Relaxed structures from a DFT study of gaseous ZrH2F; name: fluorodihydridozirconium

They can include metastable forms and fragments. An ion may have rearranged or come apart. Learned potentials proposed many of the starting structures.

The neutral form of ZrH2F (1 F, 2 H and 1 Zr atoms, doublet), relaxed in ωB97X-D3(BJ):
4
pbc="F F F"
Zr -0.079 -0.195 -0.096
H -0.345 0.941 -1.561
H -1.288 -0.091 1.33
F 1.712 -0.655 0.326

The cation of ZrH2F (1 F, 2 H and 1 Zr atoms, charge +1, singlet), relaxed in ωB97X-D3(BJ):
4
pbc="F F F"
Zr -0.189 -0.449 -0.22
H -0.26 0.925 -1.362
H -1.099 -0.003 1.253
F 1.548 -0.473 0.33

The anion of ZrH2F (1 F, 2 H and 1 Zr atoms, charge -1, triplet), relaxed in ωB97X-D3(BJ):
4
pbc="F F F"
Zr 0.01 -0.155 -0.091
H -0.349 1.183 -1.492
H -1.511 -0.414 1.133
F 1.851 -0.614 0.45
